Relaxed structures from a DFT study of randomly placed Cu atoms on Al sites in CuAl2 (I4/mcm); 11.9 per 100 lattice sites, or 18% of the Al sites

They can include metastable forms, forms that only their symmetry keeps from distorting, and reference structures, such as a clean host or a free molecule. Many lattices were held, and may come from another functional. Learned potentials proposed many of the starting structures, and made any amorphous part.

A periodic cell (115 Al and 95 Cu atoms), relaxed in PBEsol with the lattice free:
210
Lattice="-11.9755 -5.8056 4.5276 -6.1294 11.8485 -4.5967 -3.0436 -9.0074 -11.8037" pbc="T T T"
Cu -9.206 2.851 -15.219
Cu -8.152 -0.958 -14.148
Al -10.014 0.756 -14.111
Cu -9.109 -3.044 -12.988
Cu -12.149 -0.069 -12.945
Cu -9.123 2.751 -12.887
Al -11.098 -4.059 -11.898
Cu -17.246 -3.785 -11.874
Al -7.109 -2.063 -11.87
Cu -4.064 -6.981 -11.807
Al -8.172 -5.119 -11.834
Al -5.154 -3.965 -11.766
Al -19.134 -2.095 -11.828
Al -13.01 -2.147 -11.775
Cu -16.196 -0.89 -11.84
Al -14.27 0.809 -11.777
Al -8.167 0.761 -11.759
Al -11.18 1.978 -11.803
Cu -14.084 -4.963 -11.711
Al -10.15 -1.111 -11.703
Cu -7.115 3.775 -11.671
Cu -9.118 -9.002 -10.681
Cu -12.028 -6.03 -10.658
Cu -6.067 -6.02 -10.657
Cu -18.028 -5.935 -10.737
Cu -15.099 -2.883 -10.663
Cu -9.077 -3.084 -10.633
Cu -12.149 -0.054 -10.608
Cu -6.074 -0.075 -10.578
Cu -9.14 2.81 -10.563
Al -16.048 -4.894 -9.662
Al -6.973 -9.862 -9.596
Cu -13.058 -9.826 -9.598
Al -8.048 -7.01 -9.604
Al -14.123 -6.8 -9.55
Al -19.103 -3.957 -9.64
Al -17.169 -2.022 -9.588
Al -16.186 0.904 -9.595
Al -11.166 -8.137 -9.472
Al -17.204 -7.958 -9.548
Al -10.02 -5.078 -9.468
Al -7.014 -3.969 -9.482
Al -13.052 -3.935 -9.457
Al -13.051 2.024 -9.459
Al -11.09 3.912 -9.462
Al -10.083 -10.967 -9.397
Cu -5.133 -8.089 -9.424
Al -4.006 -5.194 -9.449
Cu -11.194 -2.148 -9.399
Al -5.094 -2.063 -9.423
Al -20.218 -1.029 -9.389
Al -8.176 -1.037 -9.427
Al -14.177 -0.938 -9.436
Al -10.108 0.797 -9.384
Al -7.079 1.966 -9.402
Al -8.144 4.873 -9.436
Cu -12.162 -11.854 -8.378
Cu -15.104 -8.8 -8.392
Cu -18.01 -5.866 -8.388
Cu -9.007 -8.953 -8.343
Cu -12.054 -5.991 -8.322
Cu -6.076 -5.973 -8.309
Cu -9.063 -3.069 -8.286
Cu -15.108 -2.968 -8.308
Cu -18.146 0.002 -8.313
Cu -12.173 -0.015 -8.261
Cu -15.123 2.926 -8.263
Cu -6.13 -0.046 -8.227
Cu -9.101 2.898 -8.214
Cu -6.118 5.891 -8.175
Al -14.208 -10.94 -7.279
Cu -3.942 -6.962 -7.25
Cu -11.114 -9.863 -7.205
Al -12.943 -8.079 -7.22
Al -6.934 -8.002 -7.194
Al -9.999 -6.951 -7.21
Al -15.829 -6.597 -7.225
Al -17.219 -3.765 -7.206
Cu -10.149 -1.046 -7.199
Al -16.093 -0.926 -7.172
Al -8.102 -5.053 -7.111
Al -5.073 -3.971 -7.124
Al -11.169 -3.835 -7.114
Al -7.029 -2.093 -7.09
Al -4.01 -0.9 -7.08
Al -17.194 2.036 -7.097
Al -11.152 2.03 -7.088
Al -13.052 3.918 -7.053
Al -8.146 6.843 -7.072
Al -2.112 -5.136 -7.017
Cu -13.913 -4.805 -7.027
Al -13.06 -2.003 -6.978
Al -8.269 0.767 -7.05
Al -14.14 0.919 -7.025
Cu -5.161 2.095 -7.017
Al -7.001 3.808 -6.997
Al -10.089 4.93 -6.974
Al -7.077 9.789 -6.944
Cu -12.162 -11.876 -6.056
Cu -15.06 -8.835 -6.055
Cu -8.993 -8.917 -6.008
Cu -11.976 -5.965 -5.993
Cu -6.007 -5.958 -5.959
Cu -15.148 -2.907 -5.976
Cu -18.077 0.023 -5.974
Cu -9.068 -2.962 -5.941
Cu -3.082 -2.96 -5.914
Cu -6.116 -0.01 -5.903
Cu -12.067 0.065 -5.92
Cu -9.074 2.907 -5.87
Cu -15.124 2.997 -5.916
Cu -6.14 5.904 -5.826
Cu -12.115 5.981 -5.849
Cu -9.063 8.837 -5.802
Al -13.018 -9.848 -4.911
Al -14.087 -6.727 -4.902
Cu -19.106 2.098 -4.903
Al -11.066 -8.001 -4.836
Al -8.071 -6.858 -4.814
Al -10.007 -4.956 -4.799
Al -3.906 -5.044 -4.759
Al -16.055 -4.868 -4.764
Al -6.994 -3.909 -4.786
Cu -12.907 -3.719 -4.844
Al -17.139 -1.99 -4.771
Cu -14.109 -0.858 -4.826
Al -15.973 0.874 -4.766
Al -4.102 1.028 -4.808
Al -12.943 2.214 -4.756
Al -5.079 -2.014 -4.706
Cu -11.059 -1.907 -4.701
Al -8.123 -0.932 -4.719
Al -2.142 -0.893 -4.698
Al -10.034 0.916 -4.733
Cu -5.149 3.791 -4.684
Al -17.247 3.869 -4.727
Al -14.14 5.05 -4.701
Al -6.984 2.056 -4.627
Cu -11.058 4.011 -4.62
Al -8.1 4.88 -4.589
Al -10.029 6.814 -4.65
Al -6.937 8.01 -4.627
Cu -15.013 -8.842 -3.725
Cu -12.018 -5.911 -3.663
Cu -15.067 -2.852 -3.665
Cu -5.988 -5.914 -3.608
Cu -9.011 -2.966 -3.589
Cu -3.011 -2.944 -3.561
Cu -12.094 0.164 -3.599
Cu -15.094 3.018 -3.583
Cu -6.022 -0.004 -3.546
Cu -9.063 2.899 -3.517
Cu -3.01 2.909 -3.521
Cu -6.15 5.902 -3.5
Cu -12.135 6.046 -3.509
Cu -9.036 8.866 -3.472
Al -12.999 -1.917 -2.662
Al -14.004 -4.823 -2.603
Al -12.979 -7.933 -2.494
Al -9.96 -6.835 -2.492
Al -11.114 -3.793 -2.523
Al -10.014 -0.864 -2.483
Al -4.162 4.893 -2.471
Al -8.035 -4.952 -2.397
Al -5.021 -3.853 -2.38
Al -6.981 -1.99 -2.392
Al -16.111 -0.944 -2.384
Al -14.153 0.958 -2.438
Al -17.138 2.111 -2.44
Al -11.152 2.17 -2.408
Al -11.159 8.084 -2.355
Al -3.975 -0.934 -2.28
Cu -8.113 0.887 -2.339
Al -5.079 2.013 -2.325
Cu -6.917 3.753 -2.344
Al -13.071 4.078 -2.287
Al -10.141 4.935 -2.334
Al -16.075 5.027 -2.297
Al -8.157 6.81 -2.311
Al -2.05 0.978 -2.211
Al -14.125 6.958 -2.217
Cu -12.008 -5.87 -1.315
Cu -14.956 -2.856 -1.329
Cu -12.06 0.083 -1.263
Cu -9.035 -2.911 -1.247
Cu -6.022 -0.035 -1.2
Cu -15.06 3 -1.243
Cu -9.094 2.971 -1.203
Cu -3.066 3.029 -1.176
Cu -12.05 6.068 -1.155
Al -12.932 -3.788 -0.161
Al -7.053 1.99 -0.155
Al -9.956 -4.947 -0.104
Al -6.841 -3.699 -0.067
Al -8.104 -0.877 -0.064
Al -14.128 -0.817 -0.139
Al -10.009 0.983 -0.057
Al -12.905 2.263 -0.105
Cu -4.918 -1.951 0.009
Al -11.015 -1.872 -0.001
Al -2.088 -0.842 0.026
Cu -3.924 0.869 -0.03
Al -16.109 1.091 -0.017
Cu -17.081 3.971 -0.007
Cu -12.01 -5.843 1.03
Cu -8.983 -2.943 1.095
Cu -12.107 0.162 1.078
Al -11.089 -3.799 2.246
Al -12.973 -1.897 2.249
Cu -11.986 -5.857 3.381

A periodic cell (115 Al and 95 Cu atoms), relaxed in PBEsol with the lattice free:
210
Lattice="-2.6691 -3.2391 -12.2549 -2.8031 -15.9848 2.4291 -13.3059 3.0683 2.4831" pbc="T T T"
Cu -2.762 -3.207 -11.08
Cu -5.491 -6.43 -11.028
Al -11.034 -4.336 -10.178
Al -8.775 -11.909 -9.869
Al -9.005 -5.956 -9.88
Al -4.818 -2.226 -9.858
Al -5.94 -10.606 -9.77
Cu -9.966 -8.461 -9.813
Al -4.294 -8.45 -9.759
Al -7.202 -7.816 -9.807
Al -3.687 -5.153 -9.828
Al -6.497 -4.373 -9.777
Al -7.811 -1.573 -9.595
Al -12.596 -8.098 -9.467
Cu -10.367 -2.175 -9.495
Cu -4.882 -15.412 -9.372
Cu -5.381 -12.954 -8.765
Cu -8.753 -16.283 -8.657
Cu -12.888 -3.108 -8.664
Cu -10.907 -12.676 -8.587
Cu -8.102 -9.772 -8.635
Cu -5.411 -6.474 -8.577
Cu -8.536 -3.805 -8.571
Cu -2.735 -3.148 -8.645
Cu -13.87 -10.046 -8.457
Cu -11.117 -6.316 -8.534
Cu -15.476 -6.093 -8.479
Al -8.585 -13.729 -7.687
Al -11.024 -14.949 -7.624
Cu -6.441 -2.349 -7.646
Cu -16.238 -10.748 -7.467
Al -10.732 -3.804 -7.513
Al -15.206 -16.711 -7.372
Cu -17.015 -14.892 -7.364
Al -13.833 -13.907 -7.43
Al -6.853 -11.55 -7.36
Al -9.937 -10.794 -7.366
Al -6.113 -8.616 -7.374
Cu -13.973 -7.762 -7.366
Al -9.298 -7.788 -7.443
Al -4.755 -4.223 -7.384
Al -15.11 -3.84 -7.421
Cu -11.592 -1.378 -7.367
Al -14.068 -1.059 -7.423
Al -6.276 -14.952 -7.265
Al -7.535 -5.728 -7.332
Cu -8.962 -1.735 -7.28
Al -3.473 -7.511 -7.232
Al -13.056 -5.471 -7.242
Cu -12.607 -11.688 -7.078
Cu -4.289 -10.261 -7.007
Al -12.015 -9.172 -6.931
Al -16.483 -8.381 -6.687
Cu -8.456 -16.078 -6.306
Cu -12.847 -15.854 -6.169
Cu -15.879 -12.986 -6.2
Cu -10.359 -12.99 -6.15
Cu -4.975 -12.714 -6.17
Cu -8.044 -9.607 -6.196
Cu -5.384 -6.399 -6.158
Cu -2.692 -3.193 -6.196
Cu -12.945 -3.056 -6.188
Cu -11.302 -6.9 -6.146
Cu -8.715 -3.879 -6.074
Cu -14.312 -9.852 -6.026
Cu -15.485 -6.252 -6.027
Al -7.394 -1.933 -5.273
Cu -10.539 -15.493 -5.126
Al -8.579 -11.625 -5.08
Al -16.738 -10.954 -5.065
Al -11.296 -4.6 -5.078
Al -6.585 -17.149 -5.008
Al -4.823 -15.02 -4.973
Al -14.976 -14.93 -4.991
Al -17.929 -14.07 -5.034
Al -4.703 -2.309 -5.013
Al -11.522 -11.035 -4.927
Al -5.922 -10.537 -4.921
Al -10.092 -8.718 -4.895
Cu -4.233 -8.532 -4.907
Al -7.066 -7.735 -4.937
Al -3.593 -5.164 -4.93
Al -6.38 -4.509 -4.883
Al -15.067 -2.124 -4.91
Al -12.34 -0.732 -4.92
Al -8.01 -14.153 -4.844
Al -12.267 -13.811 -4.836
Al -14.099 -11.982 -4.836
Al -13.392 -7.562 -4.843
Al -8.981 -5.95 -4.833
Al -14.12 -4.666 -4.803
Al -10.129 -2.139 -4.842
Cu -3.597 -11.34 -4.587
Cu -15.729 -8.796 -4.293
Cu -5.851 -12.946 -3.847
Cu -8.606 -16.275 -3.747
Cu -12.916 -15.89 -3.675
Cu -16.058 -12.947 -3.708
Cu -10.197 -12.874 -3.685
Cu -13.407 -9.909 -3.674
Cu -7.99 -9.641 -3.69
Cu -11.092 -6.566 -3.703
Cu -5.308 -6.582 -3.712
Cu -8.407 -3.599 -3.651
Cu -2.694 -3.172 -3.705
Cu -12.714 -2.998 -3.708
Cu -5.99 -0.522 -3.715
Cu -10.104 0.179 -3.703
Cu -15.406 -6.289 -3.546
Al -6.499 -15.281 -2.657
Al -10.818 -15.095 -2.558
Al -10.037 -10.53 -2.607
Al -9.002 -7.572 -2.558
Al -4.666 -17.131 -2.52
Al -16.983 -14.89 -2.497
Al -14.102 -13.958 -2.501
Al -3.894 -13.955 -2.482
Al -7.641 -11.787 -2.49
Al -6.017 -8.709 -2.474
Al -7.271 -5.541 -2.464
Al -1.775 -5.229 -2.46
Cu -4.415 -4.63 -2.522
Al -10.675 -4.064 -2.5
Al -0.853 -2.028 -2.456
Al -8.382 -1.281 -2.545
Al -3.773 -1.176 -2.521
Al -12.25 1.079 -2.457
Al -12.417 -11.901 -2.429
Al -15.539 -10.678 -2.428
Al -11.683 -8.495 -2.406
Al -3.378 -7.538 -2.41
Al -13.051 -5.646 -2.407
Al -6.168 -2.837 -2.407
Cu -11.42 -1.439 -2.367
Al -14.013 -1.132 -2.443
Cu -8.552 -14.106 -2.259
Al -4.581 -11.014 -2.302
Al -14.431 -8.137 -2.346
Al -15.15 -4.019 -2.269
Cu -5.945 -13.054 -1.31
Cu -16.09 -12.856 -1.261
Cu -10.261 -12.652 -1.259
Cu -2.791 -3.142 -1.26
Cu -10.108 0.37 -1.287
Cu -13.294 -9.881 -1.157
Cu -8.112 -9.625 -1.219
Cu -2.245 -9.561 -1.161
Cu -5.363 -6.607 -1.245
Cu -10.954 -6.303 -1.204
Cu -8.594 -3.764 -1.224
Cu -12.876 -3.158 -1.235
Cu -5.938 -0.346 -1.245
Cu -15.471 -6.365 -1.086
Al -9.777 -1.797 -0.284
Al -12.392 -13.575 -0.192
Al -4.864 -15.003 -0.052
Cu -10.352 -14.942 -0.115
Al -12.944 -7.553 -0.109
Al -7.279 -7.546 -0.066
Al -3.681 -5.169 -0.106
Cu -7.185 -2.079 -0.093
Al -7.612 -14.575 -0.046
Al -14.255 -11.766 0.044
Al -6.018 -10.658 -0.03
Al -9.963 -8.212 -0.048
Al -4.709 -2.134 -0.001
Al -2.033 -1.038 -0.03
Al -12.322 -0.855 -0.008
Al -7.987 0.796 0.004
Al -11.18 -10.715 0.1
Al -4.236 -8.627 0.075
Al -1.741 -6.891 0.052
Al -6.596 -4.622 0.06
Al -8.405 -11.822 0.238
Al -15.382 -8.851 0.167
Al -13.881 -4.956 0.189
Al -11 -4.216 0.271
Cu -3.889 0.587 0.347
Al -2.289 -11.439 0.476
Cu -8.966 -5.76 0.455
Cu -6.049 -13.066 1.15
Cu -16.141 -12.907 1.199
Cu -10.451 -12.917 1.21
Cu -13.277 -9.753 1.248
Cu -8.29 -9.439 1.208
Cu -1.904 -9.062 1.2
Cu -5.365 -6.58 1.196
Cu -10.267 0.25 1.158
Cu -11.213 -6.525 1.334
Cu -8.744 -3.397 1.282
Cu -12.982 -2.981 1.287
Cu -6.046 -0.291 1.255
Al -4.472 -11.236 2.225
Cu -13.314 -7.493 2.337
Al -10.937 -2.011 2.288
Al -3.977 -14.016 2.387
Al -14.107 -13.766 2.425
Al -8.321 -13.573 2.422
Cu -7.004 -11.135 2.362
Al -12.329 1.102 2.408
Al -12.326 -11.74 2.527
Al -15.204 -10.971 2.491
Cu -9.702 -11.017 2.479
Al -11.153 -8.942 2.544
Al -8.846 -7.308 2.539
Al -14.054 -0.993 2.458
Al -12.778 -5.159 2.83
Cu -10.404 -12.973 3.693
Cu -16.209 -12.897 3.663
Cu -13.369 -9.701 3.661

A periodic cell (115 Al and 95 Cu atoms), relaxed in PBEsol with the lattice free:
210
Lattice="11.8915 -5.9406 -0.0173 -3.072 -9.0763 11.6848 -3.012 -9.0231 -11.6269" pbc="T T T"
Cu -2.983 -9.05 -10.438
Al 6.876 -13.957 -9.398
Al 3.842 -12.896 -9.33
Al 1.9 -10.943 -9.181
Al -1.01 -9.972 -9.08
Cu 2.908 -14.992 -8.146
Cu 8.789 -14.943 -8.116
Cu -0.065 -12.081 -8.123
Cu 5.918 -11.997 -8.142
Cu 2.888 -8.908 -8.141
Al 3.892 -10.933 -7.072
Al 1.991 -12.899 -6.958
Cu -2.174 -11.145 -7.012
Al 6.79 -15.95 -6.909
Al -1.041 -14.107 -6.942
Al 4.947 -14.036 -6.922
Al 6.875 -9.991 -6.886
Cu 0.701 -9.869 -6.948
Cu -1.07 -7.97 -6.931
Al 7.912 -12.963 -6.776
Cu 5.845 -18.006 -5.791
Cu 2.889 -14.975 -5.801
Cu 8.818 -15.046 -5.81
Cu -0.117 -12.092 -5.811
Cu 5.821 -11.97 -5.801
Cu 2.911 -8.949 -5.814
Cu 0.016 -5.942 -5.808
Al -1.043 -10.025 -4.804
Al 6.788 -20.044 -4.721
Cu 6.78 -14.075 -4.653
Al -2.238 -12.944 -4.672
Cu 8.028 -11.159 -4.664
Al 1.798 -10.923 -4.672
Al 0.787 -8.088 -4.73
Al -0.95 -3.941 -4.66
Al -1.027 -16.045 -4.577
Cu 5.02 -15.906 -4.615
Al 0.822 -14.107 -4.617
Al 3.758 -12.875 -4.644
Al 4.954 -9.878 -4.622
Cu -2.023 -7.046 -4.645
Al 1.888 -16.992 -4.541
Al 7.744 -16.946 -4.544
Al 6.919 -7.991 -4.547
Al 3.989 -6.979 -4.513
Cu 5.791 -18.061 -3.457
Cu 2.903 -14.931 -3.478
Cu -0.152 -12.08 -3.472
Cu 5.82 -11.984 -3.509
Cu -3.006 -9.079 -3.487
Cu 2.865 -8.985 -3.482
Cu 8.952 -8.969 -3.503
Cu 0.017 -6.006 -3.489
Cu -3.098 -15.063 -3.434
Al 7.894 -12.991 -2.55
Al 3.82 -16.973 -2.379
Al 5.058 -14.152 -2.422
Al 9.789 -11.093 -2.416
Al 6.91 -9.982 -2.422
Al -0.915 -8.133 -2.413
Cu 5.116 -8.14 -2.358
Cu 3.899 -5.077 -2.369
Al 4.865 -20.087 -2.27
Al 1.904 -18.938 -2.272
Al -5.151 -16.052 -2.252
Cu 0.872 -16.012 -2.257
Cu 6.798 -15.953 -2.291
Al -0.979 -14.247 -2.271
Al -4.065 -13.009 -2.27
Al 1.924 -12.947 -2.301
Al -2.13 -11.086 -2.33
Al 3.833 -11.014 -2.326
Cu 0.85 -10.024 -2.271
Al 10.908 -7.958 -2.35
Al 2.096 -6.906 -2.327
Cu 8.126 -6.834 -2.323
Al 0.923 -3.959 -2.329
Al -2.062 -17.06 -2.184
Cu 5.914 -12.014 -1.181
Cu -2.98 -9.009 -1.163
Cu 2.968 -9.002 -1.167
Cu 8.93 -9.014 -1.172
Cu -0.027 -6.033 -1.161
Cu 5.984 -6.016 -1.207
Cu 2.943 -3.009 -1.175
Cu 2.836 -20.963 -1.125
Cu -0.089 -18.069 -1.114
Cu 5.768 -18.044 -1.127
Cu -3.126 -15.045 -1.099
Cu 2.938 -14.978 -1.15
Cu -0.134 -12.128 -1.139
Al 5.022 -3.961 -0.199
Al -2.079 -19.112 -0.054
Al 7.806 -16.977 -0.059
Al 6.852 -14.067 -0.058
Al 1.929 -11.037 -0.067
Al 6.893 -8.026 -0.11
Al 3.997 -7 -0.117
Al 7.944 -4.927 -0.119
Cu 1.889 -17.04 0.015
Al 4.942 -15.955 0.025
Al 0.809 -14.266 -0.008
Al -2.189 -12.999 0.036
Al 3.852 -12.949 -0.006
Al -0.957 -10.016 -0.017
Al 5.023 -9.949 0.013
Al 0.918 -8.108 -0.036
Al -2.105 -6.952 -0.002
Al 9.824 -6.875 -0.013
Al 2.077 -5.078 -0.009
Al -0.949 -3.977 0.02
Al 0.953 -2.05 0.037
Cu 4.865 -21.991 0.051
Al 6.639 -20.153 0.07
Al 0.777 -20.096 0.068
Al 3.632 -18.883 0.066
Al -4.001 -17.147 0.088
Cu -1.008 -15.995 0.06
Al 7.886 -10.97 0.096
Cu 5.958 -5.977 1.141
Cu 2.806 -21.01 1.208
Cu -0.177 -18.1 1.213
Cu 5.811 -18.016 1.207
Cu -3.132 -15.045 1.219
Cu 2.936 -14.997 1.185
Cu -0.068 -12.095 1.186
Cu 5.887 -12.062 1.164
Cu -3.024 -9.053 1.179
Cu 2.964 -9.02 1.169
Cu 8.907 -8.933 1.172
Cu -0.023 -6.033 1.173
Cu 2.983 -2.987 1.169
Al 0.873 -16.101 2.223
Al 3.703 -17.141 2.333
Al 0.918 -10.02 2.344
Cu 6.791 -9.94 2.298
Al -0.971 -8.095 2.34
Al 5.058 -8.122 2.34
Al 2.03 -6.97 2.331
Al 7.986 -6.885 2.329
Al 3.917 -5.039 2.278
Al 4.85 -20.114 2.352
Cu 1.924 -18.925 2.378
Al -2.215 -17.107 2.364
Al -1.026 -14.157 2.35
Al -4.046 -12.982 2.401
Al 2.026 -12.973 2.36
Al 7.905 -12.95 2.402
Al -2.127 -11.109 2.37
Al 3.945 -11.034 2.433
Al 9.829 -10.962 2.415
Al 10.944 -7.997 2.414
Al 0.89 -3.957 2.388
Al -5.123 -16.086 2.479
Al 6.839 -15.991 2.453
Al 4.928 -14.061 2.457
Cu 5.774 -18.072 3.54
Cu 2.847 -15.088 3.523
Cu -0.054 -12.064 3.525
Cu 5.893 -12.035 3.513
Cu -3.001 -9.033 3.525
Cu 2.934 -9.016 3.512
Cu 8.857 -8.912 3.5
Cu -0.032 -6.057 3.515
Cu -3.082 -15.007 3.553
Al 7.818 -10.911 4.57
Cu 5.086 -9.87 4.63
Al 1.903 -17.133 4.682
Cu 7.828 -16.995 4.672
Al -1.07 -15.979 4.709
Al 4.932 -15.965 4.698
Cu 6.715 -14.178 4.686
Al 0.884 -14.097 4.712
Cu 3.868 -13.025 4.688
Al -2.221 -12.894 4.711
Al 2.093 -11.172 4.7
Al -0.991 -10.017 4.701
Al 0.89 -8.112 4.677
Al 6.827 -8.021 4.738
Al -2.125 -6.951 4.685
Al 3.908 -7.005 4.661
Cu -0.963 -3.975 4.703
Al 6.722 -20.153 4.765
Cu 5.884 -11.989 5.816
Cu -3.013 -9.049 5.849
Cu 2.935 -9.042 5.841
Cu 5.82 -18.05 5.863
Cu 2.865 -15.079 5.86
Cu -0.052 -12.064 5.861
Cu -0.039 -6.077 5.856
Al 6.788 -15.952 6.932
Al 7.868 -12.981 6.923
Al -0.984 -14.128 7.03
Al 4.885 -14.01 6.995
Al -2.139 -11.105 7.003
Al 3.849 -11.104 6.976
Al 6.762 -9.915 6.974
Al -0.966 -8.14 7.04
Al 0.952 -10.088 7.113
Al 1.979 -13.02 7.175
Cu 2.937 -15.063 8.2
Cu 8.82 -14.998 8.178
Cu -0.129 -12.063 8.2
Cu 5.886 -11.973 8.161
Cu 2.91 -9.059 8.189
Cu 3.884 -13.044 9.312
Cu 2.05 -11.238 9.34
Al 6.762 -14.02 9.388
Al -0.978 -9.984 9.369
Cu -3.05 -9.085 10.542
